Relaxed structures: F-43m AlAs(110) on I4/mmm Ca4Sb2O(001)

6 cells of AlAs(110) on 6 of Ca4Sb2O(001), with [1-1-1] along [010]; the film is strained by +1.1% and −4.7% in the plane and +0.9% along its normal. The learned potential PET-MAD placed the film on the substrate, for up to three pairs of terminations. DFT then relaxed up to 6 Å on each side of the interface, with the rest of the substrate held and the rest of the film rigid, and the same atoms of each slab alone.

The interface (54 Al, 54 As, 72 Ca, 18 O and 36 Sb atoms), relaxed in r2SCAN+rVV10:
234
Lattice="9.358 0 0 0 14.0369 0 0 0 53.76" pbc="T T F"
Ca 0 0 6.753
Ca 4.679 0 6.753
Ca 0 4.679 6.753
Ca 4.679 4.679 6.753
Ca 0 9.357 6.753
Ca 4.679 9.357 6.753
Sb 2.336 2.341 6.989
Sb 7.015 2.341 6.989
Sb 2.336 7.02 6.989
Sb 7.015 7.02 6.989
Sb 2.336 11.699 6.989
Sb 7.015 11.699 6.989
O 0 4.677 9.222
O 4.679 4.677 9.222
O 0 9.356 9.222
O 4.679 9.356 9.222
O 0 14.035 9.222
O 4.679 14.035 9.222
Ca 0.001 2.338 9.28
Ca 4.68 2.338 9.28
Ca 2.338 4.676 9.279
Ca 7.017 4.676 9.279
Ca 0.001 7.017 9.28
Ca 4.68 7.017 9.28
Ca 2.338 9.355 9.279
Ca 7.017 9.355 9.279
Ca 0.001 11.696 9.28
Ca 4.68 11.696 9.28
Ca 2.338 14.034 9.279
Ca 7.017 14.034 9.279
Sb 2.339 2.34 11.547
Sb 7.019 2.34 11.547
Sb 2.339 7.019 11.547
Sb 7.019 7.019 11.547
Sb 2.339 11.697 11.547
Sb 7.019 11.697 11.547
Ca 0 0 11.969
Ca 4.679 0 11.969
Ca 0 4.679 11.969
Ca 4.679 4.679 11.969
Ca 0 9.358 11.969
Ca 4.679 9.358 11.969
Ca 2.339 2.34 14.723
Ca 7.019 2.34 14.723
Ca 2.339 7.019 14.723
Ca 7.019 7.019 14.723
Ca 2.339 11.697 14.723
Ca 7.019 11.697 14.723
Sb 0 0 15.145
Sb 4.679 0 15.145
Sb 0 4.679 15.145
Sb 4.679 4.679 15.145
Sb 0 9.358 15.145
Sb 4.679 9.358 15.145
Ca 2.339 0 17.409
Ca 7.019 0 17.409
Ca 0 2.34 17.409
O 2.339 2.34 17.409
Ca 4.679 2.34 17.409
O 7.019 2.34 17.409
Ca 2.339 4.679 17.409
Ca 7.019 4.679 17.409
Ca 0 7.019 17.409
O 2.339 7.019 17.409
Ca 4.679 7.019 17.409
O 7.019 7.019 17.409
Ca 2.339 9.358 17.409
Ca 7.019 9.358 17.409
Ca 0 11.697 17.409
O 2.339 11.697 17.409
Ca 4.679 11.697 17.409
O 7.019 11.697 17.409
Sb 0 0 19.673
Sb 4.679 0 19.673
Sb 0 4.679 19.673
Sb 4.679 4.679 19.673
Sb 0 9.358 19.673
Sb 4.679 9.358 19.673
Ca 2.339 2.34 20.095
Ca 7.019 2.34 20.095
Ca 2.339 7.019 20.095
Ca 7.019 7.019 20.095
Ca 2.339 11.697 20.095
Ca 7.019 11.697 20.095
Ca 0 0 22.849
Ca 4.679 0 22.849
Ca 0 4.679 22.849
Ca 4.679 4.679 22.849
Ca 0 9.358 22.849
Ca 4.679 9.358 22.849
Sb 2.339 2.34 23.271
Sb 7.019 2.34 23.271
Sb 2.339 7.019 23.271
Sb 7.019 7.019 23.271
Sb 2.339 11.697 23.271
Sb 7.019 11.697 23.271
O 0.03 4.652 25.249
O 4.714 14.027 25.25
Ca 4.72 2.309 25.517
Ca 2.328 4.664 25.48
O 4.677 4.669 25.465
Ca 7.062 4.679 25.491
Ca 0.034 6.969 25.514
Ca 4.646 7.016 25.455
Ca 7.022 9.339 25.502
Ca 2.312 9.371 25.492
O 9.346 9.356 25.533
Ca 4.648 11.726 25.506
Ca 9.355 11.722 25.536
Ca 2.376 14.032 25.545
Ca 6.979 0.005 25.575
Ca 0.009 2.375 25.569
O 4.661 9.367 25.577
O 9.302 0.048 25.662
Sb 7.009 6.992 27.603
Sb 2.259 11.737 27.699
Sb 2.579 2.204 27.825
Sb 2.33 6.989 27.757
Sb 7.02 11.551 27.877
Sb 7.05 2.564 28.006
Ca 4.614 4.788 27.98
Ca 4.592 9.387 28.045
Ca 0.063 9.322 28.098
Ca 9.32 0.094 28.226
Ca 0.188 4.621 28.783
Ca 4.625 13.571 28.874
As 7.291 6.4 30.35
Al 6.558 3.957 30.605
Al 3.142 2.171 30.694
As 4.221 11.154 30.735
As 7.236 13.659 30.693
As 0.758 1.999 30.777
As 4.152 4.325 30.762
Al 6.64 11.314 30.815
As 0.981 8.964 30.853
Al 3.277 9.016 31.348
Al 9.293 6.923 31.615
Al 0.052 13.907 31.563
As 4.149 0.695 32.594
Al 6.572 0.715 32.815
As 7.242 3.064 32.822
Al 6.922 7.581 32.76
As 7.316 10.032 32.801
Al 3.571 12.345 32.796
Al 0.276 2.994 32.94
As 1.159 5.278 32.889
Al 3.573 5.319 32.871
As 4.429 7.608 32.895
Al 0.339 10.039 32.917
As 1.154 12.347 32.97
Al 3.501 1.767 34.806
As 1.093 1.814 34.909
As 4.185 4.118 34.905
Al 6.577 4.175 34.903
Al 0.371 6.468 34.902
As 7.322 6.486 34.937
As 1.12 8.817 34.893
Al 3.543 8.823 34.879
As 4.201 11.191 34.873
Al 6.603 11.174 34.861
Al 0.345 13.537 34.95
As 7.287 13.538 34.854
As 4.212 0.642 36.914
Al 6.609 0.643 36.914
Al 0.37 2.982 36.914
As 7.332 2.982 36.914
As 1.093 5.321 36.914
Al 3.489 5.322 36.914
As 4.212 7.661 36.914
Al 6.609 7.661 36.914
Al 0.37 10.001 36.914
As 7.332 10 36.914
As 1.093 12.34 36.914
Al 3.489 12.34 36.914
As 1.093 1.812 38.937
Al 3.489 1.813 38.937
As 4.212 4.152 38.937
Al 6.609 4.152 38.937
Al 0.37 6.492 38.937
As 7.332 6.491 38.937
As 1.093 8.831 38.937
Al 3.489 8.831 38.937
As 4.212 11.17 38.937
Al 6.609 11.171 38.937
Al 0.37 13.51 38.937
As 7.332 13.509 38.937
As 4.212 0.642 40.96
Al 6.609 0.643 40.96
Al 0.37 2.982 40.96
As 7.332 2.982 40.96
As 1.093 5.321 40.96
Al 3.489 5.322 40.96
As 4.212 7.661 40.96
Al 6.609 7.661 40.96
Al 0.37 10.001 40.96
As 7.332 10 40.96
As 1.093 12.34 40.96
Al 3.489 12.34 40.96
As 1.077 1.837 43.003
Al 3.482 1.831 42.955
As 4.196 4.177 43.003
Al 6.602 4.171 42.955
Al 0.363 6.51 42.955
As 7.315 6.516 43.003
Al 3.482 8.85 42.955
As 1.077 8.856 43.003
As 4.196 11.195 43.003
Al 6.602 11.189 42.955
Al 0.363 13.529 42.955
As 7.315 13.534 43.003
As 4.206 0.633 44.969
As 7.325 2.972 44.969
As 1.087 5.312 44.969
As 4.206 7.651 44.969
As 7.325 9.991 44.969
As 1.087 12.33 44.969
Al 6.61 0.625 45.102
Al 0.371 2.965 45.102
Al 3.49 5.304 45.102
Al 6.61 7.644 45.102
Al 0.371 9.983 45.102
Al 3.49 12.323 45.102
Al 3.221 2.168 46.547
Al 6.34 4.508 46.547
Al 0.102 6.847 46.547
Al 3.221 9.187 46.547
Al 6.34 11.526 46.547
Al 0.102 13.866 46.547
As 0.965 1.95 47.258
As 4.085 4.289 47.258
As 7.204 6.629 47.258
As 0.965 8.968 47.258
As 4.085 11.308 47.258
As 7.204 13.647 47.258

The strained slab of F-43m AlAs(110) alone (54 Al and 54 As atoms), relaxed in r2SCAN+rVV10:
108
Lattice="9.358 0 0 0 14.0369 0 0 0 30.24" pbc="T T F"
As 1.142 2.077 6.788
As 4.261 4.416 6.789
As 7.38 6.755 6.789
As 1.142 9.095 6.789
As 4.261 11.435 6.789
As 7.381 13.774 6.789
Al 3.406 2.284 7.489
Al 6.525 4.623 7.489
Al 0.287 6.963 7.489
Al 3.406 9.302 7.489
Al 6.525 11.642 7.489
Al 0.287 13.981 7.489
Al 6.779 0.744 8.953
Al 0.54 3.084 8.953
Al 3.66 5.423 8.953
Al 6.779 7.763 8.953
Al 0.54 10.102 8.953
Al 3.66 12.442 8.953
As 4.374 0.752 9.076
As 7.494 3.092 9.076
As 1.255 5.431 9.076
As 4.374 7.771 9.076
As 7.493 10.11 9.076
As 1.255 12.45 9.076
As 1.245 1.958 11.047
As 4.364 4.297 11.047
As 7.483 6.637 11.047
As 1.244 8.976 11.047
As 4.364 11.316 11.047
As 7.484 13.655 11.048
Al 3.654 1.949 11.096
Al 6.773 4.288 11.096
Al 0.534 6.628 11.096
Al 3.653 8.967 11.096
Al 6.773 11.307 11.096
Al 0.534 13.646 11.096
As 4.38 0.765 13.096
Al 6.776 0.766 13.096
Al 0.538 3.106 13.096
As 7.499 3.105 13.096
As 1.26 5.444 13.096
Al 3.657 5.445 13.096
As 4.38 7.784 13.096
Al 6.776 7.784 13.096
Al 0.538 10.124 13.096
As 7.499 10.123 13.096
As 1.26 12.463 13.096
Al 3.657 12.463 13.096
As 1.26 1.935 15.118
Al 3.657 1.936 15.119
As 4.38 4.275 15.118
Al 6.776 4.275 15.119
Al 0.538 6.615 15.119
As 7.499 6.614 15.118
As 1.26 8.954 15.118
Al 3.657 8.954 15.119
As 4.38 11.293 15.118
Al 6.776 11.294 15.119
Al 0.538 13.633 15.119
As 7.499 13.633 15.118
As 4.38 0.765 17.141
Al 6.776 0.766 17.141
Al 0.538 3.106 17.141
As 7.499 3.105 17.141
As 1.26 5.444 17.141
Al 3.657 5.445 17.141
As 4.38 7.784 17.141
Al 6.776 7.784 17.141
Al 0.538 10.124 17.141
As 7.499 10.123 17.141
As 1.26 12.463 17.141
Al 3.657 12.463 17.141
Al 3.65 1.954 19.137
Al 6.769 4.294 19.137
Al 0.53 6.633 19.137
Al 3.65 8.973 19.137
Al 6.769 11.312 19.137
Al 0.53 13.652 19.137
As 1.244 1.96 19.184
As 4.363 4.3 19.184
As 7.483 6.639 19.184
As 1.244 8.979 19.184
As 4.363 11.318 19.184
As 7.483 13.658 19.184
As 4.374 0.756 21.15
As 7.493 3.095 21.15
As 1.254 5.435 21.15
As 4.374 7.774 21.15
As 7.493 10.114 21.15
As 1.254 12.453 21.15
Al 6.777 0.748 21.283
Al 0.539 3.088 21.283
Al 3.658 5.427 21.283
Al 6.777 7.767 21.283
Al 0.539 10.106 21.283
Al 3.658 12.446 21.283
Al 3.388 2.291 22.728
Al 6.508 4.631 22.728
Al 0.269 6.97 22.728
Al 3.388 9.31 22.728
Al 6.508 11.649 22.728
Al 0.269 13.989 22.728
As 1.133 2.073 23.439
As 4.252 4.412 23.439
As 7.372 6.752 23.439
As 1.133 9.091 23.439
As 4.252 11.431 23.439
As 7.372 13.77 23.439
